Relaxed structures from a DFT study of these cases:
- a single Ir adatom on Mo(110)
- a 2-atom Ir cluster on Mo(110)
- a 3-atom Ir cluster on Mo(110)
- a 4-atom Ir cluster on Mo(110)
- a 5-atom Ir cluster on Mo(110)
- a 6-atom Ir cluster on Mo(110)

They can include metastable forms and reference structures, such as a clean host or a free molecule. Learned potentials proposed many of the starting structures, and made any amorphous part.

A slab (Ir5Mo96), relaxed in RPBE with the first 48 atoms held:
101
Lattice="10.9981 -7.7769 0 7.3321 10.3691 0 0 0 25.4533" pbc="T T F"
Mo 7.332 -5.185 2.02
Mo 10.081 -5.185 2.02
Mo 3.667 -2.592 2.02
Mo 6.416 -2.592 2.02
Mo 9.165 -2.592 2.02
Mo 11.915 -2.592 2.02
Mo 0 0 2.02
Mo 2.749 0 2.02
Mo 5.499 0 2.02
Mo 8.248 0 2.02
Mo 10.998 0 2.02
Mo 13.748 0 2.02
Mo 1.833 2.592 2.02
Mo 4.583 2.592 2.02
Mo 7.332 2.592 2.02
Mo 10.081 2.592 2.02
Mo 12.832 2.592 2.02
Mo 15.581 2.592 2.02
Mo 3.667 5.185 2.02
Mo 6.416 5.185 2.02
Mo 9.165 5.185 2.02
Mo 11.915 5.185 2.02
Mo 5.499 7.777 2.02
Mo 8.248 7.777 2.02
Mo 9.165 -6.481 4.265
Mo 5.499 -3.889 4.265
Mo 8.248 -3.889 4.265
Mo 10.998 -3.889 4.265
Mo 1.833 -1.296 4.265
Mo 4.583 -1.296 4.265
Mo 7.332 -1.296 4.265
Mo 10.081 -1.296 4.265
Mo 12.832 -1.296 4.265
Mo 0.916 1.296 4.265
Mo 3.667 1.296 4.265
Mo 6.416 1.296 4.265
Mo 9.165 1.296 4.265
Mo 11.915 1.296 4.265
Mo 14.664 1.296 4.265
Mo 2.749 3.889 4.265
Mo 5.499 3.889 4.265
Mo 8.248 3.889 4.265
Mo 10.998 3.889 4.265
Mo 13.748 3.889 4.265
Mo 4.583 6.48 4.265
Mo 7.332 6.48 4.265
Mo 10.081 6.48 4.265
Mo 6.416 9.073 4.265
Mo 10.095 -5.208 6.52
Mo 12.842 -5.139 6.48
Mo 6.41 -2.6 6.514
Mo 9.154 -2.638 6.48
Mo 11.901 -2.568 6.52
Mo 14.651 -2.575 6.529
Mo 3.656 -2.548 6.488
Mo 2.753 0.043 6.479
Mo 5.499 0 6.507
Mo 8.245 -0.043 6.479
Mo 10.99 0.009 6.538
Mo 13.732 0.024 6.537
Mo 7.341 2.548 6.488
Mo 4.588 2.6 6.514
Mo 12.833 2.634 6.505
Mo 15.597 2.568 6.537
Mo 6.419 5.138 6.499
Mo 11.911 5.231 6.499
Mo 14.678 5.167 6.529
Mo 5.497 7.735 6.505
Mo 7.34 10.361 6.538
Mo 10.085 2.6 6.555
Mo 9.165 5.185 6.559
Mo 8.246 7.769 6.555
Mo 5.481 -3.855 8.644
Mo 8.266 -3.935 8.644
Mo 13.73 -3.842 8.644
Mo 4.561 -1.253 8.645
Mo 7.317 -1.334 8.637
Mo 3.68 1.333 8.637
Mo 6.437 1.253 8.645
Mo 5.516 3.855 8.644
Mo 11.978 -6.345 8.716
Mo 10.998 -3.888 8.69
Mo 10.019 -1.431 8.717
Mo 15.563 -1.31 8.653
Mo 1.876 -1.126 8.749
Mo 9.122 1.127 8.749
Mo 14.664 1.296 8.679
Mo 13.765 3.902 8.653
Mo 12.771 -1.217 8.762
Mo 11.939 1.447 8.77
Mo 8.24 3.695 8.778
Mo 16.557 3.81 8.762
Mo 11.043 4.072 8.772
Mo 7.287 6.298 8.772
Mo 10.09 6.675 8.778
Mo 6.391 8.922 8.771
Ir 11.039 -7.713 10.535
Ir 10.957 -0.063 10.536
Ir 10.113 2.587 10.544
Ir 8.217 7.782 10.544
Ir 9.165 5.184 10.555

A slab (Ir5Mo96), relaxed in PBEsol with the first 48 atoms held:
101
Lattice="10.8412 -7.6659 0 7.2275 10.2212 0 0 0 25.0901" pbc="T T F"
Mo 7.227 -5.111 1.991
Mo 9.938 -5.111 1.991
Mo 3.614 -2.555 1.991
Mo 6.324 -2.555 1.991
Mo 9.034 -2.555 1.991
Mo 11.745 -2.555 1.991
Mo 0 0 1.991
Mo 2.71 0 1.991
Mo 5.42 0 1.991
Mo 8.13 0 1.991
Mo 10.841 0 1.991
Mo 13.552 0 1.991
Mo 1.807 2.555 1.991
Mo 4.517 2.555 1.991
Mo 7.227 2.555 1.991
Mo 9.937 2.555 1.991
Mo 12.649 2.555 1.991
Mo 15.359 2.555 1.991
Mo 3.614 5.111 1.991
Mo 6.324 5.111 1.991
Mo 9.035 5.111 1.991
Mo 11.745 5.111 1.991
Mo 5.42 7.666 1.991
Mo 8.13 7.666 1.991
Mo 9.034 -6.388 4.205
Mo 5.42 -3.833 4.205
Mo 8.13 -3.833 4.205
Mo 10.841 -3.833 4.205
Mo 1.807 -1.277 4.205
Mo 4.517 -1.277 4.205
Mo 7.227 -1.278 4.205
Mo 9.938 -1.278 4.205
Mo 12.649 -1.277 4.205
Mo 0.903 1.277 4.205
Mo 3.614 1.277 4.205
Mo 6.324 1.277 4.205
Mo 9.034 1.277 4.205
Mo 11.745 1.277 4.205
Mo 14.455 1.277 4.205
Mo 2.71 3.833 4.205
Mo 5.42 3.833 4.205
Mo 8.13 3.833 4.205
Mo 10.841 3.833 4.205
Mo 13.552 3.833 4.205
Mo 4.517 6.388 4.205
Mo 7.227 6.388 4.205
Mo 9.938 6.388 4.205
Mo 6.324 8.944 4.205
Mo 9.95 -5.133 6.423
Mo 12.657 -5.069 6.387
Mo 6.319 -2.564 6.417
Mo 9.025 -2.597 6.388
Mo 3.605 -2.515 6.394
Mo 11.732 -2.533 6.424
Mo 14.442 -2.538 6.432
Mo 2.715 0.039 6.385
Mo 5.421 0 6.411
Mo 8.127 -0.04 6.384
Mo 10.834 0.009 6.443
Mo 13.537 0.023 6.441
Mo 7.236 2.514 6.394
Mo 15.373 2.532 6.441
Mo 4.522 2.564 6.417
Mo 12.651 2.594 6.41
Mo 6.326 5.068 6.404
Mo 14.468 5.094 6.432
Mo 11.742 5.153 6.404
Mo 5.418 7.628 6.41
Mo 7.235 10.212 6.444
Mo 9.942 2.564 6.46
Mo 9.034 5.111 6.463
Mo 8.127 7.657 6.46
Mo 8.147 -3.884 8.524
Mo 5.411 -3.796 8.528
Mo 13.536 -3.782 8.524
Mo 7.207 -1.318 8.519
Mo 15.332 -1.294 8.538
Mo 4.504 -1.232 8.529
Mo 6.337 1.232 8.528
Mo 3.634 1.318 8.52
Mo 5.43 3.796 8.529
Mo 13.578 3.849 8.538
Mo 11.812 -6.238 8.591
Mo 10.841 -3.833 8.573
Mo 9.871 -1.428 8.592
Mo 12.579 -1.195 8.637
Mo 1.848 -1.089 8.62
Mo 8.993 1.089 8.619
Mo 14.455 1.278 8.566
Mo 11.772 1.444 8.64
Mo 8.121 3.619 8.648
Mo 16.33 3.751 8.637
Mo 10.886 4.04 8.642
Mo 7.183 6.182 8.642
Mo 9.947 6.602 8.648
Mo 6.297 8.777 8.641
Ir 0.055 0.04 10.367
Ir 10.786 -0.038 10.367
Ir 9.968 2.556 10.374
Ir 9.034 5.111 10.385
Ir 8.1 7.666 10.374

A slab (Ir5Mo96), relaxed in RPBE with the first 48 atoms held:
101
Lattice="10.9981 -7.7769 0 7.3321 10.3691 0 0 0 25.4533" pbc="T T F"
Mo 7.332 -5.185 2.02
Mo 10.081 -5.185 2.02
Mo 3.667 -2.592 2.02
Mo 6.416 -2.592 2.02
Mo 9.165 -2.592 2.02
Mo 11.915 -2.592 2.02
Mo 0 0 2.02
Mo 2.749 0 2.02
Mo 5.499 0 2.02
Mo 8.248 0 2.02
Mo 10.998 0 2.02
Mo 13.748 0 2.02
Mo 1.833 2.592 2.02
Mo 4.583 2.592 2.02
Mo 7.332 2.592 2.02
Mo 10.081 2.592 2.02
Mo 12.832 2.592 2.02
Mo 15.581 2.592 2.02
Mo 3.667 5.185 2.02
Mo 6.416 5.185 2.02
Mo 9.165 5.185 2.02
Mo 11.915 5.185 2.02
Mo 5.499 7.777 2.02
Mo 8.248 7.777 2.02
Mo 9.165 -6.481 4.265
Mo 5.499 -3.889 4.265
Mo 8.248 -3.889 4.265
Mo 10.998 -3.889 4.265
Mo 1.833 -1.296 4.265
Mo 4.583 -1.296 4.265
Mo 7.332 -1.296 4.265
Mo 10.081 -1.296 4.265
Mo 12.832 -1.296 4.265
Mo 0.916 1.296 4.265
Mo 3.667 1.296 4.265
Mo 6.416 1.296 4.265
Mo 9.165 1.296 4.265
Mo 11.915 1.296 4.265
Mo 14.664 1.296 4.265
Mo 2.749 3.889 4.265
Mo 5.499 3.889 4.265
Mo 8.248 3.889 4.265
Mo 10.998 3.889 4.265
Mo 13.748 3.889 4.265
Mo 4.583 6.48 4.265
Mo 7.332 6.48 4.265
Mo 10.081 6.48 4.265
Mo 6.416 9.073 4.265
Mo 10.096 -5.203 6.542
Mo 6.393 -2.585 6.541
Mo 9.154 -2.608 6.522
Mo 11.902 -2.591 6.51
Mo 14.645 -2.579 6.506
Mo 2.768 0.026 6.509
Mo 5.512 0.024 6.487
Mo 8.254 -0.011 6.511
Mo 10.998 0 6.504
Mo 13.742 0.011 6.511
Mo 1.851 2.613 6.487
Mo 4.6 2.617 6.472
Mo 7.351 2.579 6.506
Mo 10.094 2.591 6.51
Mo 12.842 2.608 6.522
Mo 15.603 2.585 6.542
Mo 6.398 5.16 6.472
Mo 9.147 5.164 6.487
Mo 11.901 5.203 6.542
Mo 5.486 7.753 6.487
Mo 8.23 7.751 6.509
Mo 7.332 -5.185 6.566
Mo 3.661 -2.589 6.562
Mo 0.005 -0.003 6.562
Mo 13.728 -3.842 8.65
Mo 15.53 -1.294 8.65
Mo 6.466 1.294 8.65
Mo 8.268 3.842 8.65
Mo 5.499 3.888 8.599
Mo 8.231 -3.913 8.663
Mo 10.992 -3.883 8.671
Mo 7.339 -1.3 8.671
Mo 10.077 -1.303 8.65
Mo 12.808 -1.28 8.664
Mo 9.188 1.28 8.663
Mo 11.919 1.303 8.65
Mo 14.657 1.3 8.671
Mo 3.767 1.44 8.671
Mo 11.004 3.883 8.671
Mo 13.765 3.913 8.663
Mo 7.231 6.337 8.671
Mo 9.309 -6.582 8.83
Mo 5.356 -3.787 8.83
Mo 1.833 -1.296 8.802
Mo 4.669 -1.175 8.777
Mo 1.002 1.418 8.777
Mo 9.996 6.359 8.778
Mo 6.329 8.952 8.778
Ir 3.471 -2.454 10.602
Ir 0.194 -0.137 10.601
Ir 2.882 0.187 10.584
Ir 8.116 7.59 10.584
Ir 1.833 -1.296 12.396

A slab (Ir5Mo96), relaxed in PBEsol with the first 48 atoms held:
101
Lattice="10.8412 -7.6659 0 7.2275 10.2212 0 0 0 25.0901" pbc="T T F"
Mo 7.227 -5.111 1.991
Mo 9.938 -5.111 1.991
Mo 3.614 -2.555 1.991
Mo 6.324 -2.555 1.991
Mo 9.034 -2.555 1.991
Mo 11.745 -2.555 1.991
Mo 0 0 1.991
Mo 2.71 0 1.991
Mo 5.42 0 1.991
Mo 8.13 0 1.991
Mo 10.841 0 1.991
Mo 13.552 0 1.991
Mo 1.807 2.555 1.991
Mo 4.517 2.555 1.991
Mo 7.227 2.555 1.991
Mo 9.937 2.555 1.991
Mo 12.649 2.555 1.991
Mo 15.359 2.555 1.991
Mo 3.614 5.111 1.991
Mo 6.324 5.111 1.991
Mo 9.035 5.111 1.991
Mo 11.745 5.111 1.991
Mo 5.42 7.666 1.991
Mo 8.13 7.666 1.991
Mo 9.034 -6.388 4.205
Mo 5.42 -3.833 4.205
Mo 8.13 -3.833 4.205
Mo 10.841 -3.833 4.205
Mo 1.807 -1.277 4.205
Mo 4.517 -1.277 4.205
Mo 7.227 -1.278 4.205
Mo 9.938 -1.278 4.205
Mo 12.649 -1.277 4.205
Mo 0.903 1.277 4.205
Mo 3.614 1.277 4.205
Mo 6.324 1.277 4.205
Mo 9.034 1.277 4.205
Mo 11.745 1.277 4.205
Mo 14.455 1.277 4.205
Mo 2.71 3.833 4.205
Mo 5.42 3.833 4.205
Mo 8.13 3.833 4.205
Mo 10.841 3.833 4.205
Mo 13.552 3.833 4.205
Mo 4.517 6.388 4.205
Mo 7.227 6.388 4.205
Mo 9.938 6.388 4.205
Mo 6.324 8.944 4.205
Mo 9.948 -5.128 6.445
Mo 6.304 -2.551 6.445
Mo 9.023 -2.571 6.424
Mo 11.732 -2.554 6.414
Mo 14.436 -2.542 6.41
Mo 2.728 0.025 6.414
Mo 5.435 0.021 6.392
Mo 8.136 -0.012 6.414
Mo 10.841 0 6.407
Mo 13.546 0.012 6.414
Mo 7.246 2.542 6.41
Mo 1.822 2.575 6.391
Mo 4.533 2.578 6.379
Mo 9.951 2.555 6.414
Mo 12.659 2.571 6.424
Mo 15.378 2.551 6.445
Mo 6.308 5.088 6.379
Mo 9.019 5.09 6.391
Mo 11.734 5.128 6.445
Mo 5.406 7.645 6.391
Mo 8.113 7.641 6.414
Mo 7.227 -5.111 6.464
Mo 3.61 -2.553 6.468
Mo 0.004 -0.003 6.468
Mo 8.112 -3.859 8.541
Mo 13.53 -3.781 8.531
Mo 9.931 -1.287 8.528
Mo 12.624 -1.261 8.54
Mo 15.302 -1.275 8.532
Mo 6.38 1.275 8.531
Mo 9.058 1.261 8.54
Mo 11.751 1.286 8.528
Mo 3.722 1.43 8.539
Mo 5.421 3.833 8.482
Mo 8.152 3.781 8.531
Mo 13.57 3.859 8.541
Mo 7.12 6.236 8.54
Mo 10.832 -3.823 8.551
Mo 7.239 -1.283 8.551
Mo 4.608 -1.148 8.647
Mo 14.443 1.283 8.551
Mo 0.995 1.407 8.647
Mo 10.85 3.823 8.551
Mo 9.846 6.26 8.647
Mo 6.233 8.814 8.647
Mo 9.177 -6.489 8.705
Mo 5.278 -3.732 8.705
Mo 1.807 -1.278 8.657
Ir 3.413 -2.413 10.44
Ir 0.201 -0.142 10.44
Ir 2.84 0.183 10.422
Ir 8.002 7.483 10.422
Ir 1.807 -1.277 12.202

A slab (Ir6Mo96), relaxed in r2SCAN+rVV10 with the first 48 atoms held:
102
Lattice="10.8887 -7.6995 0 7.2591 10.266 0 0 0 25.2" pbc="T T F"
Mo 7.259 -5.133 2
Mo 9.981 -5.133 2
Mo 3.63 -2.566 2
Mo 6.352 -2.566 2
Mo 9.074 -2.566 2
Mo 11.796 -2.566 2
Mo 0 0 2
Mo 2.722 0 2
Mo 5.444 0 2
Mo 8.166 0 2
Mo 10.889 0 2
Mo 13.611 0 2
Mo 1.815 2.566 2
Mo 4.537 2.566 2
Mo 7.259 2.566 2
Mo 9.981 2.566 2
Mo 12.704 2.566 2
Mo 15.426 2.566 2
Mo 3.63 5.133 2
Mo 6.352 5.133 2
Mo 9.074 5.133 2
Mo 11.796 5.133 2
Mo 5.444 7.7 2
Mo 8.166 7.7 2
Mo 9.074 -6.416 4.223
Mo 5.444 -3.85 4.223
Mo 8.166 -3.85 4.223
Mo 10.889 -3.85 4.223
Mo 1.815 -1.283 4.223
Mo 4.537 -1.283 4.223
Mo 7.259 -1.283 4.223
Mo 9.981 -1.283 4.223
Mo 12.704 -1.283 4.223
Mo 0.907 1.283 4.223
Mo 3.63 1.283 4.223
Mo 6.352 1.283 4.223
Mo 9.074 1.283 4.223
Mo 11.796 1.283 4.223
Mo 14.518 1.283 4.223
Mo 2.722 3.85 4.223
Mo 5.444 3.85 4.223
Mo 8.166 3.85 4.223
Mo 10.889 3.85 4.223
Mo 13.611 3.85 4.223
Mo 4.537 6.416 4.223
Mo 7.259 6.416 4.223
Mo 9.981 6.416 4.223
Mo 6.352 8.983 4.223
Mo 10.891 -7.656 6.425
Mo 6.356 -2.609 6.421
Mo 11.795 -2.528 6.437
Mo 5.45 -0.046 6.437
Mo 10.894 0.044 6.436
Mo 4.532 2.522 6.436
Mo 15.424 2.523 6.425
Mo 9.975 2.612 6.436
Mo 3.63 5.095 6.437
Mo 14.512 5.088 6.42
Mo 9.069 5.175 6.42
Mo 8.173 7.744 6.419
Mo 9.973 -5.117 6.467
Mo 12.688 -5.114 6.468
Mo 3.632 -2.566 6.45
Mo 9.071 -2.554 6.479
Mo 2.714 0.014 6.461
Mo 8.168 0.003 6.487
Mo 13.626 -0.019 6.468
Mo 7.258 2.563 6.487
Mo 12.712 2.552 6.461
Mo 6.354 5.121 6.479
Mo 11.794 5.132 6.45
Mo 5.452 7.684 6.467
Mo 4.563 -1.324 8.573
Mo 12.712 -1.267 8.583
Mo 1.826 -1.229 8.561
Mo 3.613 1.257 8.583
Mo 11.812 1.309 8.583
Mo 17.301 1.389 8.637
Mo 16.273 3.744 8.637
Mo 2.713 3.833 8.583
Mo 13.6 3.795 8.561
Mo 10.863 3.89 8.573
Mo 12.712 6.379 8.57
Mo 9.972 6.453 8.57
Mo 11.734 -6.334 8.675
Mo 8.099 -4.009 8.659
Mo 10.911 -3.699 8.679
Mo 7.247 -1.467 8.692
Mo 10.022 -1.096 8.678
Mo 6.33 1.093 8.693
Mo 14.58 1.2 8.675
Mo 9.095 1.474 8.693
Mo 5.403 3.663 8.678
Mo 8.178 4.034 8.692
Mo 4.514 6.265 8.679
Mo 7.327 6.575 8.659
Ir 9.951 -5.182 10.434
Ir 9.115 -2.588 10.425
Ir 8.187 -0.011 10.444
Ir 16.364 0.049 10.434
Ir 7.239 2.577 10.444
Ir 6.311 5.154 10.425

A slab (Ir6Mo96), relaxed in r2SCAN+rVV10 with the first 48 atoms held:
102
Lattice="10.8887 -7.6995 0 7.2591 10.266 0 0 0 25.2" pbc="T T F"
Mo 7.259 -5.133 2
Mo 9.981 -5.133 2
Mo 3.63 -2.566 2
Mo 6.352 -2.566 2
Mo 9.074 -2.566 2
Mo 11.796 -2.566 2
Mo 0 0 2
Mo 2.722 0 2
Mo 5.444 0 2
Mo 8.166 0 2
Mo 10.889 0 2
Mo 13.611 0 2
Mo 1.815 2.566 2
Mo 4.537 2.566 2
Mo 7.259 2.566 2
Mo 9.981 2.566 2
Mo 12.704 2.566 2
Mo 15.426 2.566 2
Mo 3.63 5.133 2
Mo 6.352 5.133 2
Mo 9.074 5.133 2
Mo 11.796 5.133 2
Mo 5.444 7.7 2
Mo 8.166 7.7 2
Mo 9.074 -6.416 4.223
Mo 5.444 -3.85 4.223
Mo 8.166 -3.85 4.223
Mo 10.889 -3.85 4.223
Mo 1.815 -1.283 4.223
Mo 4.537 -1.283 4.223
Mo 7.259 -1.283 4.223
Mo 9.981 -1.283 4.223
Mo 12.704 -1.283 4.223
Mo 0.907 1.283 4.223
Mo 3.63 1.283 4.223
Mo 6.352 1.283 4.223
Mo 9.074 1.283 4.223
Mo 11.796 1.283 4.223
Mo 14.518 1.283 4.223
Mo 2.722 3.85 4.223
Mo 5.444 3.85 4.223
Mo 8.166 3.85 4.223
Mo 10.889 3.85 4.223
Mo 13.611 3.85 4.223
Mo 4.537 6.416 4.223
Mo 7.259 6.416 4.223
Mo 9.981 6.416 4.223
Mo 6.352 8.983 4.223
Mo 6.332 -2.584 6.439
Mo 11.795 -2.541 6.436
Mo 8.184 0.017 6.446
Mo 10.903 0.019 6.428
Mo 13.617 -0.005 6.441
Mo 15.429 2.549 6.423
Mo 7.275 2.583 6.422
Mo 9.993 2.59 6.413
Mo 12.717 2.553 6.442
Mo 6.346 5.135 6.444
Mo 9.059 5.145 6.44
Mo 11.777 5.112 6.41
Mo 14.509 5.103 6.43
Mo 5.447 7.693 6.442
Mo 8.161 7.717 6.449
Mo 10.873 7.68 6.429
Mo 10.887 -7.683 6.469
Mo 9.976 -5.123 6.485
Mo 9.071 -2.566 6.499
Mo 2.729 0.006 6.482
Mo 5.448 -0.004 6.496
Mo 4.546 2.549 6.471
Mo 1.818 2.567 6.499
Mo 3.63 5.12 6.454
Mo 10.873 3.851 8.526
Mo 1.8 -1.251 8.589
Mo 12.726 -1.271 8.575
Mo 11.838 1.274 8.577
Mo 14.543 1.263 8.574
Mo 9.169 1.408 8.584
Mo 2.724 3.837 8.585
Mo 5.457 3.848 8.591
Mo 13.611 3.796 8.569
Mo 8.144 3.893 8.574
Mo 12.618 6.28 8.592
Mo 4.533 6.406 8.576
Mo 7.261 6.424 8.587
Mo 9.932 6.418 8.584
Mo 6.346 8.967 8.595
Mo 11.762 -6.374 8.676
Mo 8.05 -3.961 8.677
Mo 10.912 -3.703 8.71
Mo 4.444 -1.385 8.695
Mo 7.263 -1.307 8.711
Mo 10.057 -1.206 8.7
Mo 3.738 1.195 8.748
Mo 6.423 1.409 8.681
Mo 16.306 3.75 8.666
Ir 9.771 -4.983 10.424
Ir 6.181 -2.737 10.484
Ir 5.645 -0.125 10.487
Ir 8.299 0.172 10.475
Ir 8.852 -2.44 10.6
Ir 7.263 -1.288 12.261

A slab (Ir6Mo96, net moment 0.5 μB), relaxed in r2SCAN+rVV10 with the first 48 atoms held:
102
Lattice="10.8887 -7.6995 0 7.2591 10.266 0 0 0 25.2" pbc="T T F"
Mo 7.259 -5.133 2
Mo 9.981 -5.133 2
Mo 3.63 -2.566 2
Mo 6.352 -2.566 2
Mo 9.074 -2.566 2
Mo 11.796 -2.566 2
Mo 0 0 2
Mo 2.722 0 2
Mo 5.444 0 2
Mo 8.166 0 2
Mo 10.889 0 2
Mo 13.611 0 2
Mo 1.815 2.566 2
Mo 4.537 2.566 2
Mo 7.259 2.566 2
Mo 9.981 2.566 2
Mo 12.704 2.566 2
Mo 15.426 2.566 2
Mo 3.63 5.133 2
Mo 6.352 5.133 2
Mo 9.074 5.133 2
Mo 11.796 5.133 2
Mo 5.444 7.7 2
Mo 8.166 7.7 2
Mo 9.074 -6.416 4.223
Mo 5.444 -3.85 4.223
Mo 8.166 -3.85 4.223
Mo 10.889 -3.85 4.223
Mo 1.815 -1.283 4.223
Mo 4.537 -1.283 4.223
Mo 7.259 -1.283 4.223
Mo 9.981 -1.283 4.223
Mo 12.704 -1.283 4.223
Mo 0.907 1.283 4.223
Mo 3.63 1.283 4.223
Mo 6.352 1.283 4.223
Mo 9.074 1.283 4.223
Mo 11.796 1.283 4.223
Mo 14.518 1.283 4.223
Mo 2.722 3.85 4.223
Mo 5.444 3.85 4.223
Mo 8.166 3.85 4.223
Mo 10.889 3.85 4.223
Mo 13.611 3.85 4.223
Mo 4.537 6.416 4.223
Mo 7.259 6.416 4.223
Mo 9.981 6.416 4.223
Mo 6.352 8.983 4.223
Mo 9.996 -5.124 6.448
Mo 9.086 -2.553 6.419
Mo 14.502 -2.578 6.42
Mo 11.788 -2.547 6.45
Mo 0.025 0.018 6.438
Mo 2.744 0.029 6.423
Mo 8.173 -0.005 6.443
Mo 16.316 -0.017 6.444
Mo 12.71 2.539 6.444
Mo 1.832 2.593 6.418
Mo 4.549 2.554 6.443
Mo 7.267 2.553 6.446
Mo 6.327 5.105 6.418
Mo 3.615 -2.552 6.45
Mo 6.359 -2.581 6.462
Mo 5.459 -0.017 6.452
Mo 10.894 0.008 6.454
Mo 13.623 -0.004 6.462
Mo 9.98 2.571 6.452
Mo 15.431 2.566 6.52
Mo 9.054 5.141 6.456
Mo 11.765 5.144 6.463
Mo 14.525 5.124 6.485
Mo 8.175 7.692 6.479
Mo 13.614 -3.838 8.534
Mo 10.883 -3.819 8.585
Mo 15.33 -1.384 8.603
Mo 4.56 -1.289 8.609
Mo 7.27 -1.31 8.591
Mo 9.961 -1.283 8.579
Mo 12.686 -1.255 8.595
Mo 3.691 1.287 8.575
Mo 6.372 1.255 8.596
Mo 9.073 1.263 8.575
Mo 11.81 1.29 8.564
Mo 1.012 1.409 8.608
Mo 5.453 3.788 8.563
Mo 8.16 3.815 8.597
Mo 13.519 3.813 8.649
Mo 10.844 3.862 8.566
Mo 12.556 6.423 8.636
Mo 6.458 8.914 8.617
Mo 8.229 -3.84 8.657
Mo 1.963 -1.137 8.674
Mo 7.143 6.212 8.668
Mo 9.846 6.498 8.739
Mo 9.218 -6.473 8.781
Mo 14.571 1.313 8.814
Ir 6.835 -4.641 10.45
Ir 16.232 -0.129 10.45
Ir 8.068 7.743 10.38
Ir 0.123 0.095 10.469
Ir 15.023 3.259 10.644
Ir 16.47 1.795 11.933

A slab (Ir6Mo96), relaxed in RPBE with the first 48 atoms held:
102
Lattice="10.9981 -7.7769 0 7.3321 10.3691 0 0 0 25.4533" pbc="T T F"
Mo 7.332 -5.185 2.02
Mo 10.081 -5.185 2.02
Mo 3.667 -2.592 2.02
Mo 6.416 -2.592 2.02
Mo 9.165 -2.592 2.02
Mo 11.915 -2.592 2.02
Mo 0 0 2.02
Mo 2.749 0 2.02
Mo 5.499 0 2.02
Mo 8.248 0 2.02
Mo 10.998 0 2.02
Mo 13.748 0 2.02
Mo 1.833 2.592 2.02
Mo 4.583 2.592 2.02
Mo 7.332 2.592 2.02
Mo 10.081 2.592 2.02
Mo 12.832 2.592 2.02
Mo 15.581 2.592 2.02
Mo 3.667 5.185 2.02
Mo 6.416 5.185 2.02
Mo 9.165 5.185 2.02
Mo 11.915 5.185 2.02
Mo 5.499 7.777 2.02
Mo 8.248 7.777 2.02
Mo 9.165 -6.481 4.265
Mo 5.499 -3.889 4.265
Mo 8.248 -3.889 4.265
Mo 10.998 -3.889 4.265
Mo 1.833 -1.296 4.265
Mo 4.583 -1.296 4.265
Mo 7.332 -1.296 4.265
Mo 10.081 -1.296 4.265
Mo 12.832 -1.296 4.265
Mo 0.916 1.296 4.265
Mo 3.667 1.296 4.265
Mo 6.416 1.296 4.265
Mo 9.165 1.296 4.265
Mo 11.915 1.296 4.265
Mo 14.664 1.296 4.265
Mo 2.749 3.889 4.265
Mo 5.499 3.889 4.265
Mo 8.248 3.889 4.265
Mo 10.998 3.889 4.265
Mo 13.748 3.889 4.265
Mo 4.583 6.48 4.265
Mo 7.332 6.48 4.265
Mo 10.081 6.48 4.265
Mo 6.416 9.073 4.265
Mo 11.001 -7.729 6.486
Mo 10.072 -5.167 6.538
Mo 12.812 -5.162 6.534
Mo 3.669 -2.59 6.514
Mo 6.423 -2.64 6.485
Mo 9.161 -2.579 6.549
Mo 11.91 -2.546 6.501
Mo 2.741 0.016 6.523
Mo 5.508 -0.05 6.498
Mo 13.767 -0.023 6.535
Mo 11.001 0.051 6.5
Mo 4.579 2.541 6.5
Mo 15.578 2.544 6.485
Mo 10.073 2.642 6.497
Mo 12.84 2.576 6.523
Mo 3.67 5.139 6.501
Mo 14.659 5.136 6.483
Mo 6.419 5.172 6.55
Mo 9.157 5.232 6.485
Mo 11.911 5.182 6.513
Mo 5.509 7.76 6.538
Mo 8.254 7.825 6.483
Mo 8.252 0.004 6.557
Mo 7.329 2.588 6.556
Mo 4.612 -1.337 8.645
Mo 1.84 -1.241 8.635
Mo 13.74 3.834 8.635
Mo 10.968 3.929 8.644
Mo 12.843 6.442 8.644
Mo 10.07 6.52 8.644
Mo 12.839 -1.282 8.655
Mo 3.652 1.272 8.652
Mo 11.929 1.32 8.651
Mo 17.472 1.405 8.724
Mo 16.438 3.78 8.723
Mo 2.741 3.874 8.655
Mo 11.852 -6.398 8.752
Mo 8.184 -4.054 8.751
Mo 11.017 -3.731 8.769
Mo 7.325 -1.49 8.782
Mo 10.118 -1.103 8.767
Mo 6.398 1.094 8.779
Mo 14.726 1.214 8.752
Mo 9.182 1.498 8.779
Mo 5.463 3.695 8.767
Mo 8.255 4.082 8.782
Mo 4.564 6.323 8.769
Mo 7.397 6.646 8.751
Ir 10.059 -5.239 10.545
Ir 9.201 -2.606 10.539
Ir 16.519 0.055 10.545
Ir 6.38 5.198 10.54
Ir 8.268 -0.004 10.555
Ir 7.312 2.598 10.555
